Relaxed surfaces of AlC4N2H4Br3 (C2/c)

Miller indices refer to the conventional cell with roughly a = 11.2 Å, b = 6.7 Å, c = 11.8 Å, beta = 104.8°. A slab's termination, or an adsorbate's site, needn't be the most stable one. Unless it was free, the lattice is the bulk crystal's, which may come from another functional.

A (11-1) slab (4 Al, 12 Br, 16 C, 16 H and 8 N atoms), relaxed in r2SCAN+D4:
56
Lattice="6.5258 0 0 0.5264 12.1584 0 0 0 23.5645" pbc="T T F"
H 5.217 10.022 6.961
H 5.723 0.136 7.057
Br 5.883 2.774 7.145
Br 5.239 7.287 7.081
C 5.369 10.527 7.904
C 5.944 11.782 7.957
H 4.248 5.06 8.126
H 2.961 2.958 8.393
Br 2.066 9.314 8.368
C 3.254 5.073 8.55
C 2.535 3.903 8.694
N 2.749 6.257 8.916
Al 3.941 8.023 8.857
N 4.99 9.882 9.012
N 5.613 0.256 9.12
N 1.301 3.9 9.211
Al 0.126 2.125 9.257
C 1.517 6.255 9.435
C 0.797 5.081 9.578
Br 2.027 0.831 9.705
H 1.094 7.201 9.741
H 6.331 5.097 10.006
C 5.188 10.51 10.174
C 5.761 11.768 10.226
Br 4.736 7.362 10.959
Br 5.42 2.813 11.102
H 4.882 10.007 11.08
H 5.373 0.109 11.175
H 1.679 12.05 12.39
H 2.17 2.152 12.485
Br 1.632 9.345 12.463
Br 2.316 4.797 12.605
C 1.291 0.39 13.338
C 1.865 1.649 13.391
H 0.721 7.062 13.559
H 5.958 4.958 13.824
Br 5.025 11.327 13.859
C 6.255 7.077 13.987
C 5.535 5.904 14.13
Al 6.926 10.034 14.308
N 5.751 8.259 14.354
N 1.439 11.903 14.444
N 2.062 2.277 14.553
N 4.304 5.902 14.649
Al 3.111 4.136 14.707
C 4.517 8.255 14.871
C 3.798 7.085 15.014
Br 4.986 2.844 15.196
H 4.091 9.201 15.171
H 2.805 7.098 15.439
C 1.108 0.377 15.607
C 1.683 1.632 15.661
Br 1.169 9.385 16.419
Br 1.813 4.871 16.483
H 1.329 12.023 16.507
H 1.836 2.137 16.604

A (10-1) slab (6 Al, 18 Br, 24 C, 24 H and 12 N atoms), relaxed in r2SCAN+D4:
84
Lattice="6.7701 0 0 0 14.0556 0 0 0 27.1577" pbc="T T F"
Br 5.854 5.345 6.962
Br 4.301 12.373 6.962
H 6.731 2.993 7.886
H 3.424 10.02 7.886
H 0.205 0.502 8.017
H 3.18 7.53 8.017
C 6.004 2.383 8.404
C 4.151 9.411 8.404
C 6.138 1.008 8.476
C 4.018 8.036 8.476
N 4.967 3.013 8.968
Al 4.817 5.147 9.031
N 5.188 10.041 8.968
Al 5.338 12.174 9.031
N 5.241 0.25 9.116
Br 2.492 5.12 9.105
N 4.914 7.278 9.116
Br 0.893 12.148 9.105
C 4.078 2.254 9.617
C 6.078 9.282 9.617
C 4.211 0.88 9.687
C 5.945 7.908 9.687
H 3.236 2.75 10.079
H 0.149 9.777 10.079
H 3.477 0.283 10.209
H 6.678 7.311 10.209
Br 5.833 4.979 11.138
Br 4.322 12.007 11.138
Br 0.952 1.556 11.475
Br 2.433 8.584 11.475
H 3.339 6.259 12.438
H 0.046 13.287 12.438
H 3.568 3.797 12.554
H 6.587 10.824 12.554
C 2.596 5.664 12.949
C 0.789 12.692 12.949
C 2.721 4.288 13.01
C 0.664 11.316 13.01
N 1.563 6.296 13.516
N 1.822 13.324 13.516
Al 1.962 1.397 13.579
Br 4.287 1.397 13.579
N 1.822 3.527 13.642
Al 1.423 8.425 13.579
Br 5.868 8.425 13.579
N 1.563 10.554 13.642
C 0.664 5.535 14.148
C 2.721 12.563 14.148
C 0.789 4.159 14.208
C 2.596 11.187 14.208
H 6.587 6.026 14.604
H 3.568 13.054 14.604
H 0.046 3.564 14.719
H 3.339 10.592 14.719
Br 0.952 1.239 15.683
Br 2.433 8.267 15.683
Br 4.322 4.844 16.02
Br 5.833 11.872 16.02
H 3.477 2.512 16.948
H 6.678 9.54 16.948
H 3.236 0.045 17.079
H 0.149 7.073 17.079
C 4.078 0.541 17.541
C 4.211 1.915 17.47
C 6.078 7.568 17.541
C 5.945 8.942 17.47
N 5.241 2.545 18.042
N 4.914 9.573 18.042
Br 0.893 4.703 18.053
Al 5.338 4.676 18.127
Br 2.492 11.731 18.053
Al 4.817 11.704 18.127
N 5.188 6.81 18.19
N 4.967 13.838 18.19
C 6.138 1.787 18.682
C 4.018 8.814 18.682
C 6.004 0.412 18.753
C 4.151 7.44 18.753
H 0.205 2.293 19.141
H 3.18 9.321 19.141
H 3.424 6.83 19.272
H 6.731 13.858 19.272
Br 4.301 4.478 20.196
Br 5.854 11.506 20.196

A (111) slab (6 Al, 18 Br, 24 C, 24 H and 12 N atoms), relaxed in r2SCAN+D4:
84
Lattice="6.5258 0 0 1.024 13.5193 0 0 0 29.6966" pbc="T T F"
Br 1.56 2.171 6.709
Br 5.582 5.095 6.785
H 2.826 4.53 7.846
H 2.139 12.925 7.839
Al 6.609 3.401 7.913
C 2.452 4.831 8.815
C 2.316 12.457 8.799
N 1.955 11.185 8.945
N 1.231 4.416 9.177
Br 5.207 2.219 9.268
H 4.182 5.973 9.359
H 2.162 0.703 9.684
C 3.206 5.622 9.661
C 2.9 13.19 9.822
C 2.194 10.645 10.137
H 1.906 9.612 10.291
C 0.783 4.763 10.389
Br 5.208 8.111 10.554
H 6.334 4.404 10.692
N 2.752 5.995 10.863
N 3.126 12.64 11.023
C 1.546 5.549 11.231
C 2.775 11.356 11.174
Br 6.087 12.535 11.791
Br 2.266 2.189 11.911
H 2.946 10.903 12.14
H 1.178 5.824 12.209
Al 3.973 7.113 12.248
Al 3.14 0.105 12.557
H 5.329 9.813 12.654
H 6.078 1.214 12.85
Br 4.748 5.033 12.966
Br 2.063 8.23 12.998
C 5.418 9.37 13.636
C 5.603 1.594 13.742
N 4.992 8.113 13.798
N 4.329 1.252 13.966
Br 2.998 12.569 14.278
H 0.797 2.68 14.411
H 6.318 11.099 14.527
C 6.299 2.405 14.62
C 5.971 10.087 14.679
C 5.119 7.579 15.017
C 3.767 1.741 15.076
H 4.773 6.567 15.17
H 2.744 1.466 15.286
Br 1.567 5.096 15.419
N 5.737 2.894 15.73
N 6.098 9.553 15.899
C 4.464 2.553 15.954
C 5.672 8.296 16.061
Br 2.502 9.435 16.699
Br 6.342 12.633 16.731
H 3.988 2.933 16.846
H 5.761 7.853 17.042
Al 0.401 4.042 17.14
Al 7.118 10.553 17.448
H 3.387 11.841 17.488
H 1.618 6.763 17.556
Br 1.274 1.958 17.786
Br 5.004 5.131 17.905
C 1.789 6.31 18.522
C 3.018 12.117 18.465
N 1.439 5.026 18.674
N 1.813 11.671 18.834
H 4.756 13.262 19.005
Br 5.883 9.555 19.143
C 3.782 12.903 19.308
H 2.658 8.054 19.406
C 2.371 7.021 19.559
C 1.664 4.476 19.874
H 1.378 3.444 20.013
C 1.359 12.044 20.036
H 6.909 11.692 20.338
Br 4.859 1.928 20.428
N 3.334 13.25 20.519
N 2.609 6.481 20.751
C 2.248 5.209 20.897
C 2.112 12.835 20.881
Al 3.457 0.746 21.784
H 2.426 4.74 21.857
H 1.738 13.136 21.851
Br 5.508 12.571 22.912
Br 1.98 1.975 22.987

A (110) slab (4 Al, 12 Br, 16 C, 16 H and 8 N atoms), relaxed in r2SCAN+D4 with the first 24 atoms held:
56
Lattice="6.5258 0 0 4.0381 11.4803 0 0 0 27.6414" pbc="T T F"
H 5.242 0.802 11.318
N 7.971 9.257 11.906
C 8.958 11.418 11.879
Br 7.777 6.114 12.411
Br 5.303 3.084 12.698
C 8.16 9.26 13.23
N 9.148 11.421 13.203
H 7.839 8.395 13.792
H 2.503 2.643 13.88
C 8.748 10.335 13.872
Br 1.527 0.164 13.993
Al 6.152 1.51 14.205
C 2.057 3.342 14.572
H 3.773 4.621 14.662
Br 4.623 7.188 14.672
H 8.883 10.324 14.944
N 7.332 3.108 14.983
C 2.767 4.443 15.014
C 6.801 3.994 15.833
N 2.237 5.328 15.864
H 4.724 9.593 15.904
Br 4.946 1.248 16.175
H 5.796 3.816 16.185
C 7.512 5.095 16.275
Br 2.08 3.38 6.881
Br 4.682 0.799 8.074
H 5.93 3.395 8.132
Al 3.17 2.401 8.624
C 5.522 4.111 8.832
H 7.247 5.385 8.864
Br 8.261 7.85 8.978
C 6.253 5.206 9.248
N 4.28 3.904 9.294
N 5.757 6.092 10.12
C 3.784 4.779 10.176
H 8.22 10.36 10.166
Br 1.817 1.89 10.39
H 2.792 4.601 10.567
C 4.525 5.87 10.59
Al 6.964 7.713 10.891
Br 5.069 9.053 11.026
C 8.368 10.344 11.236
H 4.119 6.574 11.301
Al 3.452 6.938 16.67
Br 8.066 8.263 16.948
H 7.065 5.799 16.96
C 4.875 9.584 16.974
H 1.71 0.057 17.063
N 4.508 8.484 17.642
C 5.447 10.665 17.63
Br 4.221 5.316 18.177
N 5.658 10.673 18.942
C 4.711 8.486 18.967
H 4.416 7.599 19.509
C 5.282 9.578 19.598
H 5.441 9.561 20.67

A (11-2) slab (6 Al, 18 Br, 24 C, 24 H and 12 N atoms), relaxed in r2SCAN+D4 with the first 43 atoms held:
84
Lattice="6.5258 0 0 3.5405 15.1941 0 0 0 28.7855" pbc="T T F"
Br 5.303 8.63 11.295
H 1.83 3.712 11.635
N 8.763 12.492 11.676
C 2.767 11.27 11.787
H 7.066 13.63 12.047
H 5.242 6.092 12.114
C 7.512 12.649 12.121
H 0.787 1.578 12.336
C 8.583 10.215 12.329
H 2.503 9.234 12.403
C 6.801 11.594 12.663
H 4.198 3.958 12.815
N 7.332 10.372 12.775
H 5.796 11.743 13.028
C 4.92 5.949 13.135
Br 4.265 14.234 13.155
C 4.332 4.76 13.526
Al 6.152 8.736 13.472
Br 4.096 1.451 13.825
N 5.11 6.951 14
Br 8.053 7.694 14.35
Br 0.989 3.81 14.436
N 3.933 4.553 14.785
Br 4.946 10.053 14.961
Al 2.89 2.768 15.313
C 4.71 6.744 15.259
Br 8.317 12.465 15.631
C 4.122 5.555 15.65
H 6.787 14.955 15.757
N 1.711 1.133 16.011
H 4.844 7.547 15.97
C 5.781 15.105 16.122
H 6.539 2.271 16.383
H 8.256 9.927 16.449
C 0.46 1.29 16.456
H 3.801 5.413 16.672
H 5.517 13.069 16.738
C 5.071 14.049 16.664
C 6.275 0.235 16.999
N 3.82 14.207 17.11
H 7.212 7.793 17.151
H 5.269 0.384 17.364
Br 3.739 2.875 17.49
Br 2.771 5.02 6.987
H 2.232 2.28 7.774
H 1.153 0.119 8.48
C 1.91 2.107 8.791
C 1.312 0.925 9.182
Al 3.081 4.768 9.209
Br 4.667 12.81 9.536
N 2.113 3.094 9.675
Br 5.215 4.196 9.828
Br 4.525 0.015 10.122
N 0.922 0.719 10.445
Br 2.153 6.314 10.595
C 1.702 2.902 10.932
Al 3.406 14.104 10.982
C 1.109 1.715 11.315
H 3.773 11.119 11.423
C 7.937 9.783 17.472
Al 9.165 12.571 17.814
C 7.358 8.589 17.865
Br 7.165 5.303 18.084
N 8.127 10.782 18.339
Br 4.525 11.55 18.718
Br 4.04 7.604 18.865
N 6.983 8.368 19.126
Br 7.904 13.906 19.245
C 7.741 10.567 19.602
Al 5.965 6.532 19.657
H 6.448 3.552 20.007
C 7.175 9.368 19.993
N 4.863 4.849 20.305
H 7.885 11.373 20.306
C 5.439 3.641 20.387
H 3.135 5.921 20.708
C 3.613 4.954 20.769
C 4.758 2.556 20.913
H 5.232 1.582 20.952
H 6.874 9.201 21.017
C 2.955 3.855 21.302
N 3.512 2.65 21.374
H 1.947 3.971 21.683
Br 6.832 6.654 21.828

A (20-3) slab (6 Al, 18 Br, 24 C, 24 H and 12 N atoms), relaxed in r2SCAN+D4 with the first 36 atoms held:
84
Lattice="6.7701 0 0 -3.385 17.909 0 0 0 27.2029" pbc="T T F"
C -2.711 16.815 11.29
H 0.052 5.459 11.379
H -0.052 11.773 12.006
C 2.711 0.417 12.096
N -1.815 16.245 12.102
Br 4.318 6.994 12.278
H 3.551 1.014 12.419
C -0.792 17.009 12.501
Al -1.947 14.17 12.579
Br 2.498 14.17 12.579
H 0.166 9.417 12.739
C -0.792 11.331 12.657
Br 0.933 3.437 12.88
C -0.674 10.014 13.063
N -1.815 12.095 13.056
H -0.052 16.567 13.152
H 3.437 4.972 13.779
N -1.57 9.445 13.875
C 4.059 11.525 13.868
Br 5.837 0.193 14.051
H 3.219 12.122 14.192
C 4.177 10.208 14.273
C 4.177 4.531 14.43
Br 0.887 7.369 14.352
Al 5.332 7.369 14.352
H 3.219 2.617 14.512
Br -0.933 14.546 14.653
C 4.059 3.214 14.835
N 5.2 5.294 14.829
H 3.437 9.766 14.925
N 4.955 2.644 15.648
C -0.674 4.724 15.641
H 3.333 16.081 15.552
Br 0.933 11.301 15.824
C 5.978 3.408 16.046
H 0.166 5.322 15.964
Br 2.447 9.931 7.091
H 3.328 7.505 8.463
Br 0.903 2.744 8.751
C 2.606 7.034 9.117
Al 1.392 9.718 9.076
Br -0.861 10.023 9.085
H 3.559 5.106 9.206
C 2.728 5.719 9.526
N 1.57 7.78 9.523
H 0.065 0.671 10.22
N 1.83 5.15 10.338
C 0.667 7.214 10.33
Br -0.873 13.843 10.546
H -0.176 7.815 10.643
C 0.797 5.9 10.734
Al 1.946 3.035 10.804
C 0.794 0.22 10.878
Br 4.27 3.081 10.869
Br 2.439 10.624 10.892
H 3.229 16.203 10.967
N 1.82 0.982 11.275
Al 4.821 0.547 16.134
Br 2.496 0.567 16.056
C 2.587 15.636 16.196
H 3.561 13.73 16.292
Br 4.277 7.703 16.41
C 2.715 14.322 16.607
N 1.55 16.388 16.582
H -0.061 2.953 16.7
H 0.107 9.263 17.34
N 1.817 13.747 17.412
C 0.644 15.809 17.377
H -0.199 16.41 17.686
Br 4.289 11.675 17.798
C 0.773 14.495 17.787
Al 1.961 11.655 17.91
C 0.838 8.834 18.01
H -0.109 6.921 18.148
Br 5.851 0.91 18.184
N 1.859 9.609 18.392
H 0.038 14.032 18.429
C 0.731 7.527 18.464
C 2.754 9.071 19.231
N 1.622 6.976 19.283
H 3.574 9.703 19.545
C 2.628 7.761 19.662
Br 0.957 12.058 19.972
H 3.367 7.336 20.332

A (101) slab (8 Al, 24 Br, 32 C, 32 H and 16 N atoms), relaxed in r2SCAN+D4:
112
Lattice="6.7701 0 0 0 18.0952 0 0 0 27.2071" pbc="T T F"
N 1.594 2.557 6.791
N 1.791 11.604 6.791
H 3.267 1.339 6.903
H 0.118 10.387 6.903
H 6.704 3.775 6.995
H 3.451 12.823 6.995
C 2.555 1.929 7.466
C 0.73 3.258 7.517
C 0.83 10.977 7.466
C 2.655 12.305 7.517
Br 5.895 0.035 8.021
Br 4.26 9.083 8.021
Br 4.226 5.223 8.074
Br 5.929 14.27 8.074
Br 0.762 7.149 8.262
Br 2.623 16.197 8.262
Al 5.29 7.153 8.644
Al 4.865 16.201 8.644
C 2.672 2.017 8.843
C 0.713 11.064 8.843
C 0.817 3.35 8.899
C 2.568 12.398 8.899
H 3.476 1.523 9.369
H 6.679 10.571 9.369
H 0.102 3.922 9.471
H 3.283 12.969 9.471
N 1.805 2.74 9.568
N 1.58 11.788 9.568
N 5.147 7.206 10.624
N 5.008 16.253 10.624
H 3.401 6.081 10.704
H 6.754 15.129 10.704
H 0.119 8.323 10.811
H 3.266 17.371 10.811
C 4.135 6.627 11.281
C 6.058 7.876 11.339
C 6.02 15.674 11.281
C 4.097 16.924 11.339
Br 0.929 0.625 11.644
Al 1.937 2.744 11.633
Br 2.456 9.672 11.644
Al 1.448 11.792 11.633
Br 4.266 2.741 11.698
Br 5.889 11.789 11.698
Br 0.918 4.849 11.84
Br 2.467 13.897 11.84
C 4.037 6.733 12.656
C 5.952 7.973 12.714
C 6.118 15.781 12.656
C 4.204 17.021 12.714
H 3.208 6.282 13.181
H 0.177 15.329 13.181
H 6.693 8.514 13.284
H 3.462 17.561 13.284
N 4.937 7.411 13.377
N 5.218 16.458 13.377
N 1.833 2.754 13.83
N 1.552 11.801 13.83
H 0.077 1.651 13.923
H 3.308 10.698 13.923
H 3.562 3.883 14.026
H 6.593 12.93 14.026
C 0.819 2.191 14.493
C 2.566 11.239 14.493
C 2.733 3.432 14.551
C 0.652 12.479 14.551
Br 5.852 5.315 15.367
Br 4.303 14.363 15.367
Br 2.504 7.423 15.509
Br 0.881 16.471 15.509
Br 4.314 0.492 15.563
Al 4.833 7.42 15.574
Br 5.841 9.54 15.563
Al 5.323 16.468 15.574
C 0.712 2.288 15.868
C 2.635 3.538 15.926
C 2.673 11.336 15.868
C 0.75 12.586 15.926
H 6.651 1.841 16.396
H 3.504 10.889 16.396
H 3.369 4.083 16.503
H 0.016 13.131 16.503
N 1.623 2.959 16.584
N 1.762 12.006 16.584
N 4.965 7.424 17.639
N 5.19 16.472 17.639
H 6.668 6.243 17.736
H 3.487 15.29 17.736
H 3.294 8.641 17.838
H 0.091 17.689 17.838
C 5.953 6.814 18.309
C 4.202 15.862 18.309
C 4.098 8.148 18.364
C 6.057 17.195 18.364
Al 1.48 3.011 18.563
Al 1.905 12.059 18.563
Br 6.008 3.015 18.945
Br 4.147 12.063 18.945
Br 2.544 4.942 19.133
Br 0.841 13.989 19.133
Br 2.51 1.082 19.186
Br 0.875 10.129 19.186
C 6.04 6.907 19.69
C 4.215 8.235 19.741
C 4.115 15.954 19.69
C 5.94 17.283 19.741
H 0.066 6.389 20.212
H 3.319 15.437 20.212
H 3.503 8.825 20.304
H 6.652 17.873 20.304
N 5.176 7.608 20.416
N 4.98 16.656 20.416

A (20-1) slab (4 Al, 12 Br, 16 C, 16 H and 8 N atoms), relaxed in r2SCAN+D4 with the first 23 atoms held:
56
Lattice="6.7701 0 0 -3.385 11.6895 0 0 0 26.7001" pbc="T T F"
H 0.166 2.55 11.513
H 3.551 9.028 11.592
Br -2.498 11.634 11.553
Al 1.947 11.634 11.553
C -0.674 2.829 12.132
N 5.2 1.884 12.432
H -0.052 4.868 12.359
Br -0.933 7.385 12.392
C -0.792 4.122 12.609
C 4.177 2.249 13.212
N 4.955 4.487 13.389
Br 0.933 10.675 13.429
H 3.437 1.502 13.462
C 4.059 3.541 13.689
H 3.219 9.032 14.229
H 3.219 3.82 14.308
Br 2.498 6.426 14.268
Al 4.823 6.426 14.268
C 4.059 9.311 14.848
Br 0.933 2.177 15.108
N -1.815 8.365 15.148
H 3.437 11.35 15.075
C -2.593 10.604 15.325
Br 2.417 5.381 7.035
H -0.209 7.71 8.854
Br -0.87 4.881 8.984
Al 1.375 5.231 9.03
C 0.635 8.017 9.458
Br 4.335 0.852 9.673
N 1.551 7.085 9.746
H 0.031 10.071 9.704
C 0.763 9.309 9.932
C 2.592 7.438 10.51
Br 2.436 4.006 10.641
H 3.326 6.68 10.748
N 1.806 9.668 10.688
C 2.711 8.732 10.981
C -0.779 8.737 15.912
N -1.564 10.971 16.094
Br -0.957 5.479 16.158
H -0.043 7.983 16.152
C -0.658 10.032 16.382
H 3.425 3.859 16.943
Al 1.914 1.238 17.022
Br 4.241 1.273 16.97
H 0.179 10.327 16.999
C 2.601 4.114 17.595
H 3.166 6.164 17.836
N 1.74 3.139 17.914
C 2.45 5.396 18.101
C 0.717 3.47 18.712
Br 0.889 0.179 18.827
N 1.452 5.729 18.916
H 0.011 2.688 18.956
C 0.587 4.76 19.204
H -0.244 5.01 19.852

A (112) slab (6 Al, 18 Br, 24 C, 24 H and 12 N atoms), relaxed in r2SCAN+D4 with the first 37 atoms held:
84
Lattice="6.5258 0 0 -1.9901 17.3421 0 0 0 27.4717" pbc="T T F"
N 1.445 1.674 11.412
C 1.844 2.931 11.63
Br -0.198 9.497 11.719
Al 0.65 7.319 11.808
N 0.247 13.452 11.78
C -1.004 13.005 11.933
Br 2.633 15.635 12.117
H 3.527 8.384 12.314
H -0.677 17.123 12.256
C 1.635 0.8 12.407
C 2.432 3.312 12.822
H -1.45 13.07 12.915
H 2.754 4.332 12.973
Br -0.556 5.819 13.112
C 3.081 8.45 13.295
N 1.83 8.003 13.449
Al 1.427 14.135 13.421
Br 2.275 11.958 13.51
C 2.223 1.182 13.599
N 2.622 2.439 13.817
H 4.797 9.349 14.209
H 2.357 0.464 14.395
C 3.791 8.983 14.355
Br -0.474 15.005 14.471
Br 5.565 2.083 14.557
H 2.734 16.623 14.632
C 1.3 8.104 14.672
H 0.294 7.738 14.818
N 2.469 14.649 15.211
C 2.868 15.906 15.428
Br 2.816 5.129 15.518
Al 3.664 2.952 15.606
N 3.261 9.084 15.578
C 2.01 8.637 15.732
Br -0.879 11.268 15.915
H 2.337 12.755 16.054
C 2.659 13.775 16.205
Br -0.763 10.939 6.668
H 5.523 7.971 6.96
Br 3.095 13.596 7.528
N 5.107 6.035 7.561
C 5.577 7.261 7.775
Al 4.233 11.727 8.141
Br 1.379 2.607 8.182
H 4.825 4.181 8.438
H 0.508 12.758 8.505
C 5.193 5.189 8.583
C -0.411 7.652 8.992
H -0.034 8.654 9.142
Br 2.904 10.152 9.138
C 0.067 12.833 9.49
Br -1.039 16.326 9.46
Al 0.509 1.196 9.727
N -1.189 12.399 9.655
C 5.726 5.557 9.809
N -0.343 6.799 10.025
Br 4.878 1.716 10.298
H 1.78 13.735 10.408
H 5.774 4.859 10.632
C 0.777 13.361 10.554
H 1.714 3.646 10.829
Br 2.584 6.459 10.799
C 4.803 12.484 10.878
H 3.797 12.112 11.02
H -0.092 4.166 16.068
C 3.456 16.277 16.628
H 1.562 8.717 16.713
H 3.78 17.3 16.772
Br 2.418 1.441 16.87
C 6.042 4.13 17.075
Al 4.369 9.765 17.056
N 4.83 3.591 17.253
C 3.25 14.168 17.398
N 3.656 15.415 17.621
Br 5.498 7.895 17.724
H 1.229 5.036 17.982
C 0.248 4.61 18.152
H 3.399 13.442 18.187
C 4.354 3.571 18.506
Br 2.883 10.564 18.567
H 3.371 3.145 18.65
N -0.202 4.567 19.402
C 5.105 4.056 19.564
H 4.709 4.021 20.572

A (201) slab (6 Al, 18 Br, 24 C, 24 H and 12 N atoms), relaxed in r2SCAN+D4 with the first 35 atoms held:
84
Lattice="6.7701 0 0 3.385 14.198 0 0 0 28.0786" pbc="T T F"
H 6.936 3.183 11.639
C 6.096 10.923 11.562
N 5.2 2.05 11.721
H 3.437 12.795 11.721
Br 5.883 6.906 11.907
Al 8.208 6.906 11.907
H 3.437 1.017 12.092
N 5.2 11.762 12.092
H 6.936 10.629 12.174
C 6.096 2.889 12.251
Br 2.452 4.853 12.381
C 4.177 1.689 12.502
C 5.978 3.356 13.547
Br 0.933 0.192 13.668
C 4.059 2.156 13.798
H 6.604 8.614 13.875
H 6.718 4.028 13.957
N 8.34 7.481 13.957
Al 5.332 12.337 14.143
Br 7.657 12.337 14.143
N 4.955 2.995 14.328
H 3.333 6.448 14.328
H 3.219 1.862 14.41
C 7.444 8.32 14.487
Br 4.318 10.284 14.617
C 2.593 7.12 14.738
C 7.562 8.787 15.783
Br 5.837 5.623 15.904
C 2.711 7.587 16.034
H 6.936 14.045 16.111
H 6.822 9.459 16.193
N 5.2 12.912 16.193
Br 2.498 3.57 16.379
Al 4.823 3.57 16.379
N 8.585 8.426 16.565
Br 5.791 11.935 6.477
H 3.504 6.59 7.166
N 1.813 5.402 7.266
Br 2.544 10.045 7.341
Br 5.892 8.238 7.607
Al 4.794 10.246 7.585
H 6.866 4.316 7.664
C 2.684 6.257 7.79
C 7.588 5.017 8.062
Br 4.282 3.128 8.749
C 2.575 6.731 9.091
C 7.451 5.487 9.357
H 3.241 11.987 9.378
Br 0.814 1.292 9.491
H 3.3 7.421 9.497
N 4.969 10.843 9.487
Al 5.344 1.447 9.834
H 6.716 9.778 9.847
Br 7.666 13.621 9.848
N 1.561 6.355 9.881
H 6.62 5.184 9.978
C 4.067 11.682 10.006
C 5.987 10.458 10.266
C 4.18 12.131 11.309
Br 2.448 8.984 11.498
H 3.554 7.297 16.647
H 3.437 11.885 16.566
C 6.097 13.754 16.724
Br 5.845 1.511 16.799
C 4.179 12.551 16.981
C 2.586 0.016 18.024
C 4.082 13.013 18.287
H 3.33 0.694 18.423
N 4.976 4.112 18.421
H 3.223 5.22 18.412
Al 8.725 8.974 18.46
Br 7.63 10.968 18.536
H 6.775 3.12 18.691
Br 4.192 9.077 18.839
N 4.972 13.845 18.821
H 3.254 12.692 18.906
C 4.081 4.924 19
C 6.039 3.761 19.157
Br 7.69 7.239 19.515
C 4.24 5.349 20.311
C 6.17 4.19 20.469
H 3.504 6.007 20.757
H 7.028 3.883 21.056
N 5.273 4.974 21.061
